Relaxed structures: Fm-3m ZrB12(100) on Pmc21 InGaN2(010) [wurtzite (10-10)]

2 cells of ZrB12(100) on 3 of InGaN2(010), with [011] along [001]; the film is strained by +4.3% and −4.1% in the plane and +0.1% along its normal. The learned potential PET-MAD placed the film on the substrate, for up to three pairs of terminations. DFT then relaxed up to 6 Å on each side of the interface, with the rest of the substrate held and the rest of the film rigid, and the same atoms of each slab alone.

The interface (72 B, 24 Ga, 24 In, 48 N and 6 Zr atoms), relaxed in r2SCAN+rVV10:
174
Lattice="0 5.4497 0 -10.0234 0 0 0 0 46.08" pbc="T T F"
N -10.022 3.218 6.6
N -6.681 3.218 6.6
N -3.34 3.218 6.6
In -6.683 5.247 6.826
In -3.342 5.247 6.826
In -0.001 5.247 6.826
Ga -8.351 2.714 7.438
Ga -5.01 2.714 7.438
Ga -1.669 2.714 7.438
N -8.354 0.776 7.64
N -5.013 0.776 7.64
N -1.672 0.776 7.64
N -8.353 3.503 9.292
N -5.012 3.503 9.292
N -1.671 3.503 9.292
Ga -8.353 5.433 9.463
Ga -5.011 5.433 9.463
Ga -1.67 5.433 9.463
N -6.682 0.567 10.316
N -3.341 0.567 10.316
N 0 0.567 10.316
In -6.682 2.741 10.361
In -3.341 2.741 10.361
In 0 2.741 10.361
In -6.682 5.449 12.397
In -3.341 5.449 12.397
In 0 5.449 12.397
N -6.682 3.278 12.463
N -3.341 3.278 12.463
N 0 3.278 12.463
Ga -8.353 2.717 13.372
Ga -5.012 2.717 13.372
Ga -1.671 2.717 13.372
N -8.353 0.774 13.471
N -5.012 0.774 13.471
N -1.671 0.774 13.471
N -8.353 3.499 15.149
N -5.012 3.499 15.149
N -1.671 3.499 15.149
Ga -8.353 5.442 15.247
Ga -5.012 5.442 15.247
Ga -1.671 5.442 15.247
N -6.682 0.553 16.156
N -3.341 0.553 16.156
N 0 0.553 16.156
In -6.682 2.724 16.222
In -3.341 2.724 16.222
In 0 2.724 16.222
In -6.682 5.449 18.246
In -3.341 5.449 18.246
In 0 5.449 18.246
N -6.682 3.278 18.312
N -3.341 3.278 18.312
N 0 3.278 18.312
Ga -8.353 2.717 19.221
Ga -5.012 2.717 19.221
Ga -1.671 2.717 19.221
N -8.353 0.774 19.319
N -5.012 0.774 19.319
N -1.671 0.774 19.319
N -8.353 3.499 20.997
N -5.012 3.499 20.997
N -1.671 3.499 20.997
Ga -8.353 5.442 21.096
Ga -5.012 5.442 21.096
Ga -1.671 5.442 21.096
N -6.682 0.553 22.005
N -3.341 0.553 22.005
N 0 0.553 22.005
In -6.682 2.724 22.071
In -3.341 2.724 22.071
In 0 2.724 22.071
In -0.011 0.003 24.112
N -6.685 3.28 24.139
N -3.323 3.279 24.132
In -6.686 5.445 24.081
In -3.321 5.448 24.104
N -0.002 3.276 24.169
Ga -5 2.725 25.021
N -5.014 0.787 25.137
Ga -8.339 2.725 25.066
Ga -1.682 2.724 25.075
N -8.346 0.781 25.175
N -1.671 0.778 25.24
N -4.984 3.514 26.744
N -8.312 3.512 26.829
N -1.701 3.51 26.835
Ga -8.325 5.441 26.935
Ga -5.035 5.429 26.881
Ga -1.67 5.435 27.023
N -9.961 0.597 27.919
N -6.667 0.601 27.886
N -3.427 0.564 27.915
In -10 2.748 27.892
In -6.613 2.793 27.96
In -3.366 2.796 28.007
B -3.741 5.42 29.236
B -6.716 0.094 29.279
B -9.699 0.233 29.386
B -1.388 3.418 29.796
B -4.586 3.949 29.759
B -9.848 3.965 29.845
B -6.255 4.012 29.835
B -1.186 4.981 29.967
B -3.587 0.979 30.642
B -8.824 1.112 30.571
B -7.123 1.059 30.619
B -2.27 2.356 30.673
B -3.928 2.723 30.795
B -8.842 2.922 30.82
B -7.077 2.886 30.829
B -1.929 0.675 30.941
B -7.988 0.143 31.987
B -4.648 1.623 31.999
B -6.291 1.689 31.996
B -9.634 1.819 32.021
B -2.947 3.555 32.025
B -1.24 1.842 32.072
B -7.971 3.794 32.064
B -3.009 5.344 32.075
Zr -5.462 4.488 32.242
Zr -0.451 4.506 32.285
B -7.069 2.764 33.23
B -3.818 0.848 33.322
B -2.079 0.839 33.285
B -8.845 0.934 33.316
B -7.136 0.935 33.341
B -3.845 2.657 33.283
B -2.104 2.68 33.32
B -8.817 2.762 33.29
B -9.621 3.603 34.505
B -6.334 3.596 34.507
B -4.609 3.603 34.505
B -1.323 3.596 34.507
B -9.617 5.429 34.501
B -6.329 5.422 34.502
B -4.605 5.429 34.501
B -1.317 5.422 34.502
B -5.447 2.624 35.734
B -0.435 2.624 35.734
B -5.466 0.866 35.784
B -0.455 0.866 35.784
Zr -7.973 1.692 35.825
Zr -2.962 1.692 35.825
B -8.797 4.556 35.761
B -7.171 4.578 35.753
B -3.785 4.556 35.761
B -2.159 4.578 35.753
B -6.351 3.562 36.917
B -1.339 3.562 36.917
B -9.62 3.556 36.97
B -4.608 3.556 36.97
B -9.623 5.393 37.079
B -6.349 5.409 37.079
B -4.611 5.393 37.079
B -1.338 5.409 37.079
B -7.149 2.649 38.087
B -2.138 2.649 38.087
B -8.863 2.676 38.233
B -3.852 2.676 38.233
B -8.936 0.753 38.435
B -7.076 0.826 38.397
B -3.924 0.753 38.435
B -2.064 0.826 38.397
Zr -5.458 4.347 39.128
Zr -0.446 4.347 39.128
B -7.926 5.039 39.248
B -2.914 5.039 39.248
B -9.851 1.916 39.387
B -4.839 1.916 39.387
B -7.814 3.356 39.525
B -2.802 3.356 39.525
B -6.483 2.118 39.582
B -1.471 2.118 39.582

The strained slab of Fm-3m ZrB12(100) alone (72 B and 6 Zr atoms), relaxed in r2SCAN+rVV10:
78
Lattice="0 5.4497 0 -10.0234 0 0 0 0 23.04" pbc="T T F"
B -6.098 0.241 6.639
B -1.086 0.241 6.639
B -5.765 4.12 6.614
B -0.753 4.12 6.614
B -9.211 3.656 6.651
B -4.2 3.656 6.651
B -9.53 5.239 6.658
B -4.518 5.239 6.658
B -6.981 1.306 7.456
B -1.97 1.306 7.456
B -8.301 2.607 7.462
B -3.289 2.607 7.462
B -8.648 0.895 7.641
B -3.636 0.895 7.641
B -6.634 3.012 7.627
B -1.622 3.012 7.627
B -7.618 0.13 8.865
B -2.607 0.13 8.865
B -5.954 1.949 8.873
B -0.942 1.949 8.873
B -9.33 1.974 8.875
B -4.318 1.974 8.875
B -7.635 3.786 8.864
B -2.623 3.786 8.864
Zr -5.114 4.722 9.158
Zr -0.102 4.722 9.158
B -6.742 1.024 10.12
B -1.731 1.024 10.12
B -8.532 2.906 10.113
B -3.521 2.906 10.113
B -8.472 1.071 10.169
B -3.46 1.071 10.17
B -6.808 2.842 10.189
B -1.797 2.842 10.189
B -5.989 0.147 11.346
B -0.977 0.147 11.346
B -9.277 0.154 11.346
B -4.265 0.154 11.346
B -9.281 3.777 11.349
B -4.269 3.777 11.349
B -5.994 3.77 11.352
B -0.983 3.77 11.352
B -5.126 1.04 12.629
B -0.115 1.04 12.629
B -5.107 2.798 12.579
B -0.095 2.798 12.579
B -8.457 4.731 12.606
B -3.445 4.731 12.606
B -6.831 4.753 12.598
B -1.819 4.753 12.598
Zr -7.633 1.866 12.67
Zr -2.621 1.866 12.67
B -9.279 3.73 13.814
B -6.011 3.737 13.762
B -4.268 3.73 13.814
B -0.999 3.737 13.762
B -9.283 0.117 13.924
B -6.009 0.133 13.923
B -4.271 0.117 13.924
B -0.998 0.133 13.923
B -6.809 2.823 14.932
B -1.798 2.823 14.932
B -8.523 2.85 15.078
B -3.511 2.85 15.078
B -6.735 1.001 15.242
B -1.724 1.001 15.242
B -8.596 0.928 15.28
B -3.584 0.928 15.28
Zr -5.118 4.521 15.973
Zr -0.106 4.521 15.973
B -7.586 5.214 16.093
B -2.574 5.214 16.093
B -9.511 2.09 16.232
B -4.499 2.09 16.232
B -6.143 2.292 16.427
B -1.131 2.292 16.427
B -7.474 3.53 16.37
B -2.462 3.53 16.37

The interface (72 B, 24 Ga, 24 In, 48 N and 6 Zr atoms), relaxed in r2SCAN+rVV10:
174
Lattice="0 5.4497 0 -10.0234 0 0 0 0 48" pbc="T T F"
N -8.353 3.511 7.447
N -5.012 3.511 7.447
N -1.671 3.511 7.447
Ga -8.356 5.277 7.813
Ga -5.015 5.277 7.813
Ga -1.673 5.277 7.813
N -6.685 0.595 8.396
N -3.344 0.595 8.396
N -0.003 0.595 8.396
In -6.681 2.744 8.394
In -3.34 2.744 8.394
In 0.001 2.744 8.394
In -6.685 5.421 10.548
In -3.344 5.421 10.548
In -0.003 5.421 10.548
N -6.684 3.261 10.558
N -3.343 3.261 10.558
N -0.002 3.261 10.558
Ga -8.354 2.728 11.46
Ga -5.013 2.728 11.46
Ga -1.671 2.728 11.46
N -8.355 0.78 11.57
N -5.014 0.78 11.57
N -1.673 0.78 11.57
N -8.353 3.499 13.249
N -5.012 3.499 13.249
N -1.671 3.499 13.249
Ga -8.353 5.442 13.348
Ga -5.012 5.442 13.348
Ga -1.671 5.442 13.348
N -6.682 0.553 14.257
N -3.341 0.553 14.257
N 0 0.553 14.257
In -6.682 2.724 14.323
In -3.341 2.724 14.323
In 0 2.724 14.323
In -6.682 5.449 16.346
In -3.341 5.449 16.346
In 0 5.449 16.346
N -6.682 3.278 16.412
N -3.341 3.278 16.412
N 0 3.278 16.412
Ga -8.353 2.717 17.321
Ga -5.012 2.717 17.321
Ga -1.671 2.717 17.321
N -8.353 0.774 17.42
N -5.012 0.774 17.42
N -1.671 0.774 17.42
N -8.353 3.499 19.097
N -5.012 3.499 19.097
N -1.671 3.499 19.097
Ga -8.353 5.442 19.196
Ga -5.012 5.442 19.196
Ga -1.671 5.442 19.196
N -6.682 0.553 20.105
N -3.341 0.553 20.105
N 0 0.553 20.105
In -6.682 2.724 20.171
In -3.341 2.724 20.171
In 0 2.724 20.171
In -6.682 5.449 22.195
In -3.341 5.449 22.195
In 0 5.449 22.195
N -6.682 3.278 22.261
N -3.341 3.278 22.261
N 0 3.278 22.261
Ga -8.353 2.717 23.169
Ga -5.012 2.717 23.169
Ga -1.671 2.717 23.169
N -8.353 0.774 23.268
N -5.012 0.774 23.268
N -1.671 0.774 23.268
N -8.321 3.505 24.922
N -1.707 3.51 24.925
N -5.008 3.497 24.959
Ga -8.342 5.437 25.029
Ga -1.695 5.445 25.041
Ga -5.005 5.443 25.06
N -0.001 0.561 25.869
In -0.003 2.715 25.915
N -6.676 0.546 25.991
N -3.356 0.556 26.029
In -6.684 2.72 26.031
In -3.338 2.736 26.057
In -0.016 0 27.926
N -10.012 3.31 27.932
N -6.7 3.258 28.134
In -6.731 5.413 28.073
In -3.328 0.006 28.153
N -3.323 3.292 28.159
N -8.428 0.861 29.065
N -1.597 0.894 29.078
Ga -8.443 2.816 29.058
Ga -5.039 2.802 29.109
Ga -1.555 2.858 29.086
N -5.055 0.852 29.364
B -8.59 0.203 30.373
B -1.407 0.261 30.396
B -5.933 0.409 30.55
B -4.016 3.789 30.725
B -9.067 4.067 30.71
B -0.772 4.135 30.712
B -4.247 5.42 30.742
B -5.63 4.216 30.829
B -1.779 1.273 31.722
B -6.713 1.393 31.667
B -3.183 2.717 31.677
B -8.241 2.966 31.716
B -8.4 1.165 31.782
B -1.511 3.041 31.805
B -3.463 1 31.869
B -6.504 3.162 31.894
B -7.455 0.332 33.046
B -9.169 2.046 33.03
B -0.773 2.009 33.033
B -2.518 3.852 33.037
B -2.482 0.191 33.075
B -5.787 2.057 33.072
B -4.161 2.092 33.08
B -7.489 3.993 33.055
Zr -9.991 4.685 33.096
Zr -4.974 4.823 33.286
B -1.583 1.116 34.294
B -6.601 1.173 34.329
B -3.313 1.155 34.338
B -8.386 3.045 34.26
B -6.654 2.984 34.338
B -3.343 2.974 34.33
B -1.607 2.955 34.309
B -8.316 1.211 34.357
B -9.124 0.259 35.512
B -5.837 0.251 35.512
B -4.113 0.259 35.512
B -0.825 0.251 35.512
B -9.129 3.882 35.515
B -5.842 3.874 35.518
B -4.117 3.882 35.515
B -0.831 3.874 35.518
B -9.966 2.903 36.745
B -4.954 2.903 36.745
B -9.986 1.145 36.795
B -4.974 1.145 36.795
Zr -7.481 1.971 36.836
Zr -2.469 1.971 36.836
B -8.305 4.835 36.772
B -3.293 4.835 36.772
B -6.678 4.857 36.763
B -1.667 4.857 36.763
B -5.859 3.841 37.928
B -0.847 3.841 37.928
B -9.127 3.835 37.98
B -4.116 3.835 37.98
B -9.131 0.222 38.089
B -5.857 0.238 38.089
B -4.119 0.222 38.089
B -0.845 0.238 38.089
B -6.657 2.928 39.098
B -1.646 2.928 39.098
B -8.371 2.955 39.244
B -3.359 2.955 39.244
B -8.444 1.032 39.445
B -3.432 1.032 39.445
B -6.583 1.105 39.408
B -1.572 1.105 39.408
Zr -9.977 4.626 40.138
Zr -4.966 4.626 40.138
B -7.433 5.318 40.259
B -2.422 5.318 40.259
B -9.358 2.195 40.398
B -4.347 2.195 40.398
B -7.322 3.635 40.536
B -2.31 3.635 40.536
B -5.99 2.397 40.593
B -0.979 2.397 40.593

The interface (72 B, 24 Ga, 24 In, 48 N and 6 Zr atoms), relaxed in r2SCAN+rVV10:
174
Lattice="0 5.4497 0 -10.0234 0 0 0 0 46.08" pbc="T T F"
N -10.022 3.218 6.538
N -6.681 3.218 6.538
N -3.34 3.218 6.538
In -6.683 5.247 6.764
In -3.342 5.247 6.764
In -0.001 5.247 6.764
Ga -8.351 2.714 7.377
Ga -5.01 2.714 7.377
Ga -1.669 2.714 7.377
N -8.354 0.776 7.579
N -5.013 0.776 7.579
N -1.672 0.776 7.579
N -8.353 3.503 9.23
N -5.012 3.503 9.23
N -1.671 3.503 9.23
Ga -8.353 5.433 9.402
Ga -5.011 5.433 9.402
Ga -1.67 5.433 9.402
N -6.682 0.567 10.254
N -3.341 0.567 10.254
N 0 0.567 10.254
In -6.682 2.741 10.299
In -3.341 2.741 10.299
In 0 2.741 10.299
In -6.682 5.449 12.336
In -3.341 5.449 12.336
In 0 5.449 12.336
N -6.682 3.278 12.402
N -3.341 3.278 12.402
N 0 3.278 12.402
Ga -8.353 2.717 13.31
Ga -5.012 2.717 13.31
Ga -1.671 2.717 13.31
N -8.353 0.774 13.409
N -5.012 0.774 13.409
N -1.671 0.774 13.409
N -8.353 3.499 15.087
N -5.012 3.499 15.087
N -1.671 3.499 15.087
Ga -8.353 5.442 15.186
Ga -5.012 5.442 15.186
Ga -1.671 5.442 15.186
N -6.682 0.553 16.095
N -3.341 0.553 16.095
N 0 0.553 16.095
In -6.682 2.724 16.16
In -3.341 2.724 16.16
In 0 2.724 16.16
N -6.682 3.278 18.25
N -3.341 3.278 18.25
N 0 3.278 18.25
In -6.682 5.449 18.184
In -3.341 5.449 18.184
In 0 5.449 18.184
Ga -8.353 2.717 19.159
Ga -5.012 2.717 19.159
Ga -1.671 2.717 19.159
N -8.353 0.774 19.258
N -5.012 0.774 19.258
N -1.671 0.774 19.258
N -8.353 3.499 20.935
N -5.012 3.499 20.935
N -1.671 3.499 20.935
Ga -8.353 5.442 21.034
Ga -5.012 5.442 21.034
Ga -1.671 5.442 21.034
N -6.682 0.553 21.943
N -3.341 0.553 21.943
N 0 0.553 21.943
In -6.682 2.724 22.009
In -3.341 2.724 22.009
In 0 2.724 22.009
In 0.001 5.444 24.036
In -6.651 0.019 24.061
In -3.364 0.017 24.061
N -6.668 3.295 24.082
N -3.372 3.296 24.067
N 0.001 3.274 24.067
Ga -8.343 2.716 24.949
Ga -1.695 2.717 24.923
Ga -5.014 2.773 25.025
N -8.341 0.775 25.116
N -1.677 0.78 25.114
N -5.004 0.828 25.244
N -1.697 3.499 26.644
N -8.381 3.493 26.694
N -5.013 3.591 26.768
Ga -8.372 5.426 26.895
Ga -1.637 5.409 26.892
Ga -5.013 0.057 27.026
In -0.045 2.606 27.67
N -10.008 0.412 27.832
In -6.735 2.843 27.843
In -3.296 2.8 27.844
N -6.808 0.663 28.002
N -3.152 0.615 28.06
B -7.202 0.469 29.525
B -2.624 0.41 29.556
B -0.948 2.848 29.826
B -2.518 4.095 29.892
B -7.187 4.203 29.892
B -5.807 2.91 29.965
B -4.128 2.861 29.984
Zr -9.983 5.269 29.983
B -9.366 2.682 30.093
Zr -4.914 5.23 30.254
B -8.336 1.506 30.741
B -1.598 1.481 30.731
B -6.56 1.612 30.918
B -3.349 1.597 30.95
B -8.311 3.535 31.059
B -1.632 3.436 31.244
B -6.631 3.436 31.322
B -3.333 3.474 31.302
B -9.088 0.743 32.142
B -0.805 0.727 32.145
B -5.827 0.796 32.273
B -4.081 0.803 32.285
B -9.088 4.4 32.32
B -5.84 4.414 32.447
B -4.089 4.433 32.442
B -0.816 4.368 32.382
B -9.928 1.661 33.489
B -8.295 5.442 33.544
B -4.95 1.71 33.562
B -9.916 3.466 33.581
B -4.948 3.481 33.639
B -6.66 5.44 33.602
B -3.24 5.432 33.602
B -1.604 5.441 33.552
Zr -2.48 2.606 33.684
Zr -7.408 2.615 33.767
B -9.09 4.444 34.85
B -4.079 4.444 34.85
B -9.092 0.825 34.856
B -5.804 0.828 34.853
B -4.081 0.825 34.856
B -0.792 0.828 34.853
B -5.803 4.447 34.85
B -0.792 4.447 34.85
B -8.323 1.713 36.067
B -6.596 1.738 36.055
B -3.311 1.713 36.067
B -1.584 1.738 36.055
B -8.295 3.536 36.05
B -3.283 3.536 36.05
B -6.57 3.564 36.067
B -1.558 3.564 36.067
Zr -9.952 5.358 37.079
Zr -4.941 5.358 37.079
B -7.474 0.805 37.334
B -2.462 0.805 37.334
B -9.132 2.604 37.333
B -4.12 2.604 37.333
B -5.759 2.676 37.333
B -0.748 2.676 37.333
B -7.427 4.468 37.334
B -2.415 4.468 37.334
B -6.438 1.577 38.542
B -1.426 1.577 38.542
B -8.452 3.698 38.55
B -3.441 3.698 38.55
B -8.097 1.994 38.758
B -3.086 1.994 38.758
B -6.791 3.285 38.759
B -1.78 3.285 38.759
B -5.565 0.469 39.515
B -0.553 0.469 39.515
B -9.326 4.811 39.527
B -4.315 4.811 39.527
B -9.004 0.957 39.586
B -3.992 0.957 39.586
B -5.88 4.32 39.589
B -0.869 4.32 39.589

The strained slab of Fm-3m ZrB12(100) alone (72 B and 6 Zr atoms), relaxed in r2SCAN+rVV10:
78
Lattice="0 5.4497 0 -10.0234 0 0 0 0 23.04" pbc="T T F"
B -5.888 2.991 6.585
B -0.895 2.983 6.58
B -7.199 4.248 6.649
B -2.213 4.243 6.652
B -9.29 2.768 6.81
B -4.251 2.782 6.804
B -7.334 0.518 6.879
B -2.328 0.521 6.888
Zr -9.909 5.241 7.029
Zr -4.884 5.241 7.032
B -8.341 1.619 7.731
B -3.329 1.624 7.748
B -6.492 1.701 7.769
B -1.485 1.698 7.784
B -8.267 3.543 7.906
B -3.253 3.542 7.932
B -6.574 3.478 8.093
B -1.558 3.484 8.091
B -9.018 0.839 9.095
B -5.743 0.849 9.098
B -4.007 0.842 9.108
B -0.732 0.851 9.106
B -9.014 4.451 9.168
B -5.749 4.452 9.215
B -4.007 4.45 9.18
B -0.732 4.452 9.213
B -6.562 0.009 10.421
B -1.549 -0.001 10.423
B -9.853 1.754 10.396
B -4.857 1.754 10.398
B -9.844 3.534 10.438
B -4.846 3.532 10.443
B -8.193 5.444 10.407
B -3.179 5.437 10.412
Zr -2.366 2.649 10.546
Zr -7.37 2.652 10.583
B -9.012 0.865 11.703
B -5.724 0.868 11.7
B -4 0.865 11.703
B -0.712 0.868 11.7
B -9.01 4.484 11.696
B -5.723 4.487 11.697
B -3.998 4.484 11.696
B -0.711 4.487 11.697
B -8.242 1.753 12.914
B -6.516 1.778 12.901
B -3.231 1.753 12.914
B -1.504 1.778 12.901
B -8.215 3.576 12.896
B -6.49 3.604 12.913
B -3.203 3.576 12.896
B -1.478 3.604 12.913
Zr -9.872 5.398 13.926
Zr -4.86 5.398 13.926
B -7.394 0.845 14.181
B -2.382 0.845 14.181
B -9.051 2.644 14.18
B -4.04 2.644 14.18
B -5.679 2.716 14.18
B -0.667 2.716 14.18
B -7.347 4.508 14.181
B -2.335 4.508 14.181
B -6.357 1.617 15.388
B -1.346 1.617 15.388
B -8.372 3.738 15.397
B -3.36 3.738 15.397
B -8.017 2.033 15.604
B -3.005 2.033 15.604
B -6.711 3.325 15.605
B -1.699 3.325 15.605
B -5.484 0.508 16.361
B -0.472 0.508 16.361
B -8.923 0.997 16.432
B -3.912 0.997 16.432
B -5.8 4.36 16.435
B -0.788 4.36 16.435
B -9.246 4.851 16.373
B -4.234 4.851 16.373
